Relaxed structures from a DFT study of an O vacancy near the interface of orthorhombic Hf0.5Zr0.5O2(100) on amorphous SiO2

They can include metastable forms and reference structures, such as a clean host or a free molecule. Learned potentials proposed many of the starting structures, and made any amorphous part.

A periodic cell (Hf25O173Si37Zr25, charge +2), relaxed in HSE06:
260
Lattice="11.3069 0 0 0.0483 11.343 0 0 0 25.8547" pbc="T T T"
O 2.949 6.096 0.015
O 5.105 4.457 0.103
O 9.778 8.065 0.141
O 0.546 6.987 0.157
O 11.298 10.125 0.248
O 8.706 0.737 0.265
O 5.008 7.813 0.26
O 7.332 8.976 0.31
O 2.476 11.096 0.284
Zr 9.303 4.332 0.711
Zr 2.165 1.857 1.027
Hf 5.385 2.769 0.956
Hf 1.218 5.196 0.952
Hf 3.626 9.432 1.054
Zr 6.905 10.961 1.067
O 7.58 3.116 1.223
Zr 4.649 5.967 1.251
Hf 8.211 7.452 1.406
Hf 10.324 0.34 1.502
Zr 0.053 8.446 1.451
O 10.992 3.859 1.75
O 6.578 6.256 1.794
O 3.991 1.649 1.896
O 1.984 8.593 1.892
O 8.647 10.504 2.037
O 5.454 10.161 2.322
O 0.824 1.024 2.464
O 6.442 1.159 2.545
O 1.967 3.332 2.527
O 8.813 5.526 2.536
O 3.027 5.579 2.471
O 4.199 7.919 2.644
O 9.818 7.877 2.656
O 5.219 4.131 2.755
O 0.619 6.421 2.766
O 10.943 10.173 2.814
O 9.661 1.735 2.899
O 3.044 10.752 3.033
O 7.471 8.411 3.135
Zr 4.616 0.543 3.596
Zr 0.179 2.837 3.569
Zr 6.944 5.238 3.591
Zr 2.462 7.379 3.622
Zr 9.145 9.585 3.853
Hf 7.917 1.685 3.982
Hf 3.408 4.07 3.951
Hf 10.227 6.281 4.018
Hf 5.644 8.647 3.954
Hf 1.254 10.857 4.003
O 3.556 2.016 4.513
O 10.371 4.259 4.473
O 5.761 6.564 4.459
O 1.252 8.794 4.489
O 7.413 3.533 4.62
O 8.028 11.085 4.583
O 0.457 1.276 4.992
O 2.774 5.798 5.012
O 5.04 10.38 5.029
O 9.56 8.011 5.135
O 1.666 3.546 5.204
O 8.414 5.805 5.195
O 3.912 8.101 5.247
O 6.178 1.321 5.306
O 10.681 10.334 5.323
O 4.752 4.281 5.598
O 0.215 6.523 5.63
O 9.159 1.997 5.671
O 6.96 8.853 5.691
O 2.436 11.1 5.713
Zr 9.055 4.041 6.223
Zr 2.244 1.808 6.268
Zr 4.53 6.359 6.273
Zr 0.048 8.602 6.302
Zr 6.8 10.9 6.34
Hf 10.323 0.612 6.622
Hf 1.312 5.119 6.623
Hf 8.078 7.412 6.62
Hf 3.611 9.687 6.626
Hf 5.707 2.849 6.666
O 10.881 3.991 7.119
O 6.372 6.258 7.089
O 1.893 8.577 7.126
O 4.057 1.751 7.217
O 8.628 10.86 7.202
O 7.517 3.443 7.543
O 0.777 1.135 7.582
O 3.088 5.667 7.62
O 9.861 7.95 7.66
O 5.356 10.23 7.672
O 8.725 5.673 7.824
O 1.925 3.402 7.928
O 4.229 7.979 7.857
O 10.988 10.217 7.851
O 6.447 1.159 7.989
O 0.709 6.284 8.292
O 7.485 8.57 8.325
O 9.708 1.797 8.375
O 5.17 3.973 8.386
O 3.025 10.824 8.374
Zr 0.128 2.885 8.94
Zr 6.893 5.21 8.879
Zr 2.459 7.423 8.871
Zr 9.183 9.731 8.907
Zr 4.687 0.621 9.006
Hf 10.169 6.413 9.176
Hf 1.18 10.824 9.164
Hf 7.889 1.9 9.344
Hf 5.667 8.695 9.303
Hf 3.368 4.018 9.368
O 5.679 6.603 9.669
O 1.192 8.773 9.654
O 10.292 4.361 9.809
O 3.491 1.967 10.005
O 8.27 11.289 9.972
O 0.582 1.227 10.101
O 2.702 5.82 10.229
O 9.572 8.155 10.237
O 7.282 3.694 10.336
O 5.123 10.459 10.268
O 8.376 5.971 10.384
O 10.679 10.38 10.375
O 3.862 8.189 10.541
O 1.574 3.545 10.636
O 6.158 1.448 10.653
O 7.002 8.974 10.932
O 4.635 4.303 11.035
O 11.297 6.563 10.988
O 9.13 2.22 11.117
O 2.236 10.862 11.131
Zr 4.427 6.402 11.44
Zr 0.094 8.669 11.446
Zr 2.126 1.555 11.536
Zr 9.004 4.281 11.47
Hf 9.956 0.426 11.675
Zr 6.696 10.966 11.714
Hf 8.209 7.567 11.832
Hf 1.191 5.278 11.862
Hf 5.863 3.051 12.126
O 6.351 6.403 12.143
O 1.777 8.259 12.304
Hf 3.313 9.501 12.336
O 10.823 4.014 12.512
O 0.232 1.513 12.614
O 8.417 11.153 12.596
O 2.962 5.854 12.82
O 9.871 8.2 12.889
O 10.937 10.35 12.941
O 3.421 1.043 12.99
O 8.755 5.82 12.967
O 5.113 10.423 13.1
O 6.029 1.291 13.17
O 7.427 3.835 13.2
O 4.587 7.761 13.175
O 1.845 3.311 13.303
Si 0.232 2.9 13.425
O 7.258 8.316 13.51
O 4.505 3.474 13.576
Si 6.08 7.264 13.56
Si 4.731 0.53 13.809
O 0.765 5.89 13.773
Si 10.315 9.303 14.021
Si 7.796 5.176 14.128
O 2.674 9.897 14.194
Si 2.238 6.186 14.321
Si 3.137 3.573 14.387
O 6.479 6.049 14.601
O 10.95 2.696 14.868
O 0.276 8.778 14.856
O 9.183 9.617 15.132
O 2.876 4.957 15.166
O 2.484 7.496 15.214
Si 1.842 8.992 15.226
O 4.689 0.674 15.44
O 2.879 2.443 15.514
O 8.687 4.995 15.464
O 0.365 0.349 15.987
Si 11.073 1.822 16.219
Si 4.072 1.845 16.406
O 9.489 7.367 16.483
Si 9.231 8.965 16.622
O 9.56 1.591 16.741
O 5.134 3.056 16.677
Si 9.395 5.773 16.709
O 1.754 9.638 16.741
O 10.813 5.078 17.062
Si 0.509 10.58 17.186
O 0.6 2.732 17.262
O 7.822 9.191 17.438
O 10.441 9.72 17.41
O 7.542 2.935 17.611
O 3.542 1.451 17.903
Si 6.06 3.417 17.944
Si 8.855 2.159 18.063
Si 11.18 3.896 18.115
O 8.586 5.481 18.062
O 6.077 4.987 18.365
O 0.594 0.194 18.521
O 9.886 3.163 18.803
Si 7.182 8.875 18.896
O 8.405 0.941 19.024
Si 7.367 5.743 19.039
O 5.552 2.493 19.201
O 7.37 7.325 19.245
O 5.587 9.057 19.203
O 0.81 4.423 19.296
Si 4.099 1.781 19.395
O 1.459 6.968 19.644
O 1.053 9.55 19.843
O 7.933 9.854 19.962
Si 0.473 11.019 20.045
O 4.275 0.361 20.135
Si 8.713 11.227 20.193
Si 1.282 5.521 20.347
O 3.305 2.683 20.502
O 7.579 5.084 20.509
Si 1.746 8.295 20.516
O 10.241 10.973 20.506
O 3.325 8.601 20.582
Si 4.916 8.736 20.653
O 2.734 5.155 20.944
O 1.149 0.534 21.212
O 5.185 4.311 21.279
O 5.524 7.435 21.394
O 8.066 0.662 21.544
Si 3.631 3.957 21.484
O 0.268 5.676 21.608
Si 4.551 0.021 21.682
O 5.307 9.941 21.686
Si 6.669 4.659 21.755
O 1.006 8.158 21.949
Si 7.009 1.712 21.981
O 5.569 1.193 22.267
O 7.336 3.207 22.251
O 3.28 0.049 22.619
Si 1.751 0.551 22.711
Si 0.497 6.83 22.737
O 6.6 5.718 22.959
Si 5.651 7.049 22.965
O 3.436 3.784 23.091
O 1.746 1.987 23.44
O 4.215 6.823 23.626
O 10.47 7.014 23.625
O 1.726 6.472 23.695
O 1.043 10.884 23.731
O 6.37 8.23 23.82
Si 2.748 2.959 24.297
Si 2.915 7.117 24.584
O 8.852 3.092 24.951
O 2.818 8.63 25.133
Si 10.307 6.665 25.209
O 3.738 2.156 25.306
Si 5.983 8.782 25.273
Si 1.05 11.06 25.328
O 10.855 5.059 25.446
O 5.346 10.251 25.542
O 6.458 1.467 25.56
O 1.856 3.591 25.563
O 8.713 6.052 25.697
O 0.384 1.161 25.833
Si 7.945 2.107 25.778

A periodic cell (Hf25O173Si37Zr25, charge +1, net moment 1 μB), relaxed in HSE06:
260
Lattice="11.3069 0 0 0.0483 11.343 0 0 0 25.8547" pbc="T T T"
O 6.695 1.025 0.009
O 9.311 1.74 0.03
O 11.201 10.229 0.033
O 2.875 5.998 0.145
O 4.951 7.651 0.24
O 7.264 8.858 0.245
O 0.356 6.791 0.275
O 4.916 4.174 0.359
O 2.447 10.915 0.363
Zr 9.104 4.173 0.947
Zr 2.368 1.825 0.967
Hf 1.09 4.993 0.962
Hf 3.546 9.291 1.053
Zr 11.283 8.576 1.198
Zr 4.628 5.854 1.307
Zr 6.807 10.691 1.264
Hf 10.434 0.573 1.401
Hf 5.85 2.811 1.353
Hf 8.212 7.405 1.383
O 8.759 10.748 1.717
O 4.213 1.644 1.78
O 10.878 3.705 1.806
O 6.582 6.208 1.854
O 1.848 8.463 1.873
O 0.889 1.082 2.435
O 7.652 3.331 2.366
O 1.971 3.398 2.445
O 5.293 10.088 2.385
O 9.877 7.931 2.546
O 3.151 5.577 2.631
O 8.875 5.609 2.559
O 6.459 1.027 2.671
O 4.134 7.905 2.652
O 10.992 10.235 2.668
O 0.669 6.164 2.9
O 7.462 8.7 2.936
O 9.74 1.645 3.02
O 5.257 4.066 2.959
O 2.992 10.765 3.014
Zr 4.57 0.514 3.605
Zr 0.215 2.844 3.601
Zr 7.037 5.129 3.64
Zr 2.4 7.33 3.615
Zr 9.237 9.693 3.717
Hf 7.92 1.814 3.991
Hf 3.388 4.081 4.014
Hf 10.284 6.307 4.013
Hf 5.63 8.595 3.955
Hf 1.228 10.881 3.971
O 3.492 1.997 4.449
O 10.325 4.251 4.495
O 5.817 6.54 4.452
O 1.231 8.8 4.483
O 8.078 11.115 4.497
O 0.478 1.284 4.999
O 7.278 3.562 5.015
O 9.549 8.098 5.04
O 5.042 10.349 5.008
O 2.729 5.819 5.1
O 1.657 3.55 5.223
O 8.454 5.828 5.2
O 6.169 1.3 5.301
O 3.93 8.081 5.252
O 10.694 10.38 5.256
O 6.954 8.836 5.642
O 9.159 2.033 5.705
O 4.671 4.274 5.682
O 0.173 6.542 5.692
O 2.451 11.099 5.693
Zr 2.278 1.8 6.275
Zr 9.08 4.083 6.285
Zr 4.546 6.348 6.279
Zr 0.05 8.638 6.265
Zr 6.826 10.897 6.273
Hf 10.333 0.639 6.599
Hf 5.824 2.885 6.647
Hf 8.094 7.434 6.584
Hf 3.621 9.686 6.604
Hf 1.334 5.14 6.653
O 6.397 6.257 7.094
O 1.893 8.582 7.119
O 4.101 1.767 7.172
O 10.911 4.001 7.154
O 8.647 10.855 7.156
O 0.794 1.147 7.574
O 9.867 7.968 7.624
O 5.378 10.25 7.631
O 7.593 3.449 7.687
O 3.116 5.676 7.67
O 8.743 5.703 7.83
O 11.003 10.233 7.816
O 1.949 3.413 7.939
O 4.239 7.997 7.856
O 6.486 1.179 7.959
O 0.728 6.291 8.321
O 7.493 8.589 8.3
O 9.74 1.784 8.39
O 5.213 3.978 8.397
O 3.039 10.844 8.35
Zr 0.144 2.894 8.943
Zr 6.91 5.233 8.902
Zr 2.472 7.444 8.874
Zr 9.194 9.752 8.875
Zr 4.712 0.655 8.952
Hf 1.194 10.837 9.141
Hf 10.182 6.433 9.174
Hf 7.901 1.941 9.34
Hf 5.679 8.719 9.277
Hf 3.397 4.044 9.351
O 1.191 8.788 9.646
O 5.682 6.627 9.67
O 10.302 4.375 9.824
O 3.509 1.981 9.986
O 8.276 11.298 9.95
O 0.611 1.234 10.092
O 2.704 5.84 10.24
O 9.578 8.175 10.217
O 5.144 10.486 10.224
O 7.282 3.725 10.394
O 8.393 5.989 10.392
O 10.69 10.396 10.354
O 3.869 8.216 10.534
O 6.171 1.475 10.618
O 1.591 3.553 10.648
O 7.002 8.981 10.921
O 4.643 4.327 11.034
O 11.29 6.574 11.004
O 9.141 2.234 11.118
O 2.248 10.871 11.11
Zr 4.426 6.422 11.436
Zr 0.097 8.685 11.44
Zr 2.143 1.569 11.521
Zr 9.016 4.297 11.488
Hf 9.958 0.432 11.656
Zr 6.707 10.987 11.669
Hf 8.207 7.582 11.825
Hf 1.19 5.278 11.858
Hf 5.877 3.074 12.11
O 6.356 6.409 12.14
O 1.786 8.268 12.281
Hf 3.323 9.521 12.305
O 10.826 4.005 12.533
O 0.238 1.504 12.597
O 8.421 11.153 12.575
O 2.968 5.837 12.818
O 9.86 8.214 12.881
O 10.928 10.355 12.936
O 3.429 1.027 12.979
O 8.753 5.832 12.984
O 6.046 1.297 13.123
O 5.131 10.427 13.067
O 7.425 3.844 13.225
O 4.588 7.767 13.165
O 1.831 3.281 13.339
Si 0.218 2.872 13.439
O 7.259 8.322 13.51
O 4.49 3.449 13.562
Si 6.08 7.271 13.554
Si 4.758 0.535 13.778
O 0.772 5.875 13.774
Si 10.304 9.309 14.019
Si 7.79 5.189 14.143
O 2.683 9.889 14.165
Si 2.249 6.154 14.314
Si 3.137 3.536 14.401
O 6.465 6.06 14.602
O 0.278 8.764 14.822
O 10.877 2.628 14.858
O 9.182 9.627 15.146
O 2.877 4.928 15.17
O 2.502 7.474 15.183
Si 1.851 8.962 15.173
O 4.756 0.691 15.407
O 2.897 2.405 15.533
O 8.658 5.02 15.497
O 0.316 0.311 15.976
Si 11 1.77 16.227
Si 4.141 1.85 16.39
O 9.484 7.383 16.459
O 5.141 3.135 16.579
Si 9.215 8.973 16.643
Si 9.39 5.798 16.729
O 1.778 9.589 16.688
O 9.51 1.531 16.815
O 10.802 5.068 17.045
Si 0.537 10.519 17.141
O 0.544 2.688 17.249
O 10.458 9.694 17.405
O 7.55 3.081 17.491
O 7.826 9.198 17.504
Si 6.067 3.588 17.823
O 3.71 1.402 17.901
Si 8.767 2.225 18.068
Si 11.158 3.878 18.096
O 8.632 5.597 18.128
O 6.105 5.169 18.22
O 0.773 0.041 18.49
O 9.846 3.193 18.791
Si 7.359 5.831 19.049
Si 7.141 8.944 18.971
O 8.165 1.12 19.082
O 5.551 2.765 19.111
O 0.825 4.378 19.256
O 5.529 9.086 19.25
Si 4.255 1.848 19.375
O 7.368 7.402 19.369
O 1.425 6.914 19.681
O 0.676 9.374 19.992
O 7.831 9.999 20.004
Si 0.398 10.941 19.98
Si 8.551 0.05 20.215
O 4.728 0.541 20.188
Si 1.291 5.447 20.342
O 10.158 11.178 20.266
O 3.3 2.638 20.438
O 7.491 5.054 20.466
O 3.16 8.755 20.501
Si 1.626 8.244 20.575
Si 4.762 8.799 20.666
O 2.755 5.103 20.914
O 1.125 0.413 21.119
O 5.164 4.202 21.353
O 5.26 7.436 21.386
Si 3.602 3.873 21.477
O 0.279 5.52 21.613
O 8.184 0.726 21.675
Si 4.699 0.152 21.755
Si 6.648 4.608 21.757
O 5.148 9.949 21.757
O 1.055 7.964 22.067
O 7.397 3.251 22.34
O 3.31 0.407 22.462
Si 7.23 1.683 22.489
Si 1.726 0.63 22.585
O 5.764 1.098 22.581
Si 0.479 6.623 22.794
O 6.548 5.754 22.884
Si 5.505 7.004 22.928
O 3.329 3.672 23.061
O 1.389 2.101 23.166
O 10.42 6.742 23.647
O 4.128 6.658 23.67
O 1.228 10.893 23.668
O 1.646 6.232 23.821
O 6.204 8.207 23.769
Si 2.475 2.841 24.161
Si 2.846 6.939 24.657
O 3.291 1.742 24.995
O 2.694 8.468 25.148
Si 7.872 1.918 25.246
Si 10.2 6.45 25.245
Si 5.88 8.675 25.261
Si 1.14 11.071 25.258
O 1.832 3.568 25.511
O 10.674 4.812 25.527
O 7.45 3.416 25.587
O 5.207 10.099 25.626
O 0.581 1.193 25.77
O 8.637 5.906 25.798
O 9.685 7.978 25.844

A periodic cell (Hf25O173Si37Zr25), relaxed in HSE06:
260
Lattice="11.3069 0 0 0.0483 11.343 0 0 0 25.8547" pbc="T T T"
O 11.191 10.238 0.002
O 6.704 1.048 0.064
O 9.265 1.776 0.067
O 2.875 5.978 0.153
O 4.949 7.63 0.249
O 0.343 6.766 0.289
O 7.26 8.844 0.273
O 4.898 4.125 0.375
O 2.439 10.898 0.37
Zr 9.092 4.097 0.9
Hf 1.078 4.961 0.948
Zr 2.392 1.81 0.966
Hf 3.549 9.273 1.052
Zr 11.284 8.585 1.167
Zr 6.81 10.718 1.232
Hf 5.913 2.765 1.317
Zr 4.639 5.809 1.297
Hf 10.412 0.599 1.37
Hf 8.226 7.376 1.386
O 8.761 10.729 1.713
O 4.234 1.61 1.771
O 10.883 3.658 1.793
O 6.585 6.187 1.848
O 1.841 8.44 1.871
O 0.891 1.076 2.425
O 7.673 3.318 2.393
O 1.99 3.391 2.444
O 5.323 10.079 2.385
O 9.907 7.916 2.534
O 3.184 5.572 2.647
O 8.883 5.592 2.559
O 11 10.228 2.649
O 6.469 1.021 2.697
O 4.132 7.915 2.662
O 0.687 6.117 2.911
O 9.751 1.62 3.04
O 5.277 4.046 2.966
O 7.492 8.636 2.973
O 3 10.749 3.01
Zr 4.582 0.5 3.592
Zr 0.229 2.832 3.588
Zr 7.046 5.109 3.627
Zr 2.403 7.312 3.607
Zr 9.248 9.68 3.697
Hf 5.645 8.581 3.949
Hf 7.932 1.804 3.996
Hf 3.414 4.067 4.009
Hf 10.29 6.288 3.998
Hf 1.229 10.873 3.951
O 3.504 1.981 4.449
O 10.332 4.232 4.499
O 5.823 6.525 4.457
O 1.24 8.789 4.48
O 8.088 11.095 4.502
O 0.492 1.274 4.996
O 7.289 3.552 5.031
O 9.563 8.087 5.035
O 5.054 10.338 5.007
O 2.743 5.807 5.106
O 1.673 3.537 5.227
O 8.467 5.816 5.206
O 6.185 1.288 5.317
O 3.942 8.071 5.258
O 10.705 10.371 5.25
O 9.169 2.022 5.72
O 4.681 4.261 5.693
O 0.181 6.528 5.692
O 6.956 8.821 5.659
O 2.458 11.086 5.69
Zr 2.292 1.786 6.265
Zr 9.093 4.075 6.281
Zr 4.561 6.339 6.271
Zr 0.061 8.625 6.251
Zr 6.839 10.881 6.269
Hf 10.349 0.627 6.592
Hf 5.842 2.875 6.649
Hf 1.349 5.13 6.647
Hf 8.11 7.423 6.577
Hf 3.633 9.677 6.595
O 6.411 6.246 7.1
O 1.904 8.571 7.119
O 4.112 1.759 7.176
O 10.924 3.992 7.159
O 8.66 10.848 7.161
O 0.805 1.14 7.573
O 9.878 7.962 7.625
O 5.386 10.244 7.633
O 7.608 3.442 7.698
O 3.128 5.667 7.675
O 8.758 5.696 7.835
O 11.017 10.224 7.814
O 1.961 3.405 7.947
O 4.251 7.991 7.86
O 6.498 1.171 7.971
O 0.74 6.283 8.324
O 7.508 8.583 8.307
O 9.754 1.774 8.399
O 5.228 3.971 8.406
O 3.05 10.838 8.351
Zr 4.721 0.649 8.949
Zr 0.155 2.887 8.941
Zr 6.923 5.228 8.902
Zr 2.482 7.437 8.869
Zr 9.207 9.746 8.871
Hf 1.205 10.832 9.138
Hf 10.196 6.429 9.173
Hf 7.913 1.937 9.341
Hf 3.409 4.04 9.349
Hf 5.691 8.715 9.274
O 1.204 8.783 9.649
O 5.694 6.623 9.674
O 10.318 4.37 9.832
O 3.523 1.976 9.992
O 8.291 11.293 9.957
O 0.628 1.23 10.093
O 2.715 5.835 10.243
O 9.592 8.17 10.221
O 5.157 10.481 10.226
O 7.295 3.722 10.402
O 8.406 5.985 10.396
O 10.704 10.392 10.355
O 3.881 8.212 10.537
O 6.185 1.472 10.625
O 1.607 3.547 10.662
O 7.013 8.977 10.927
O 4.655 4.325 11.038
O 11.303 6.569 11.01
O 9.153 2.231 11.126
O 2.263 10.867 11.112
Zr 4.437 6.419 11.435
Zr 0.11 8.682 11.442
Zr 2.156 1.566 11.525
Zr 9.03 4.294 11.492
Hf 9.967 0.428 11.656
Zr 6.719 10.985 11.67
Hf 8.219 7.579 11.826
Hf 1.201 5.271 11.862
Hf 5.889 3.072 12.113
O 6.368 6.407 12.142
O 1.798 8.267 12.284
Hf 3.337 9.518 12.303
O 10.837 3.998 12.545
O 0.249 1.5 12.6
O 8.432 11.15 12.58
O 2.979 5.833 12.82
O 9.869 8.214 12.886
O 10.939 10.353 12.938
O 3.441 1.024 12.987
O 8.764 5.83 12.989
O 6.059 1.295 13.126
O 5.144 10.426 13.071
O 7.436 3.842 13.233
O 4.599 7.764 13.166
O 1.838 3.269 13.364
Si 0.224 2.862 13.453
O 7.271 8.318 13.514
O 4.499 3.445 13.564
Si 6.091 7.268 13.555
Si 4.772 0.534 13.784
O 0.785 5.872 13.778
Si 10.314 9.31 14.026
Si 7.8 5.189 14.149
O 2.697 9.886 14.164
Si 2.263 6.15 14.317
Si 3.152 3.529 14.415
O 6.471 6.057 14.602
O 0.292 8.761 14.819
O 10.867 2.609 14.865
O 2.892 4.926 15.175
O 2.514 7.472 15.183
Si 1.864 8.961 15.172
O 9.198 9.639 15.155
O 4.781 0.691 15.412
O 8.665 5.029 15.505
O 2.93 2.405 15.557
O 0.328 0.315 15.991
Si 11.003 1.77 16.248
Si 4.183 1.853 16.408
O 9.484 7.397 16.453
O 5.184 3.139 16.576
Si 9.399 5.812 16.736
Si 9.226 8.987 16.658
O 1.795 9.591 16.685
O 9.527 1.527 16.866
O 10.814 5.083 17.038
O 0.558 2.705 17.244
Si 0.558 10.521 17.153
O 10.485 9.688 17.409
O 7.584 3.099 17.509
O 7.849 9.227 17.528
Si 6.1 3.613 17.827
O 3.769 1.396 17.918
Si 8.786 2.239 18.119
Si 11.178 3.899 18.095
O 8.656 5.623 18.141
O 6.135 5.2 18.2
O 0.803 0.033 18.501
O 9.877 3.221 18.807
Si 7.171 8.984 19.009
O 5.571 2.807 19.113
Si 7.376 5.859 19.061
O 8.181 1.165 19.152
O 0.86 4.41 19.237
O 5.556 9.115 19.281
Si 4.309 1.855 19.399
O 7.396 7.432 19.379
O 1.469 6.932 19.697
O 0.677 9.373 20.013
O 7.86 10.038 20.035
Si 0.412 10.946 19.995
O 4.809 0.57 20.22
Si 8.564 0.102 20.307
Si 1.316 5.46 20.345
O 10.179 11.21 20.266
O 3.324 2.642 20.438
O 7.501 5.071 20.462
O 3.178 8.792 20.525
Si 1.651 8.262 20.596
Si 4.784 8.834 20.7
O 2.762 5.097 20.936
O 1.171 0.402 21.119
O 5.175 4.231 21.343
O 5.264 7.454 21.401
Si 3.63 3.871 21.484
O 0.286 5.532 21.602
Si 4.797 0.197 21.802
O 8.243 0.73 21.768
Si 6.681 4.568 21.758
O 5.18 9.97 21.789
O 1.078 7.965 22.087
O 7.417 3.237 22.307
O 3.369 0.445 22.457
Si 1.784 0.63 22.579
O 5.852 1.09 22.639
Si 7.362 1.676 22.744
Si 0.492 6.619 22.798
O 6.564 5.739 22.874
Si 5.523 6.982 22.93
O 3.36 3.664 23.07
O 1.416 2.096 23.158
O 4.141 6.641 23.678
O 10.432 6.729 23.65
O 1.282 10.892 23.663
O 1.654 6.214 23.826
O 6.222 8.176 23.789
Si 2.499 2.829 24.158
Si 2.858 6.917 24.662
O 3.299 1.72 24.996
Si 7.856 1.896 25.089
Si 10.199 6.424 25.246
O 2.692 8.445 25.155
Si 1.146 11.075 25.247
Si 5.886 8.65 25.274
O 1.851 3.554 25.507
O 10.68 4.782 25.511
O 7.432 3.388 25.621
O 5.203 10.076 25.623
O 0.588 1.195 25.761
O 8.646 5.878 25.799
O 9.683 7.962 25.833
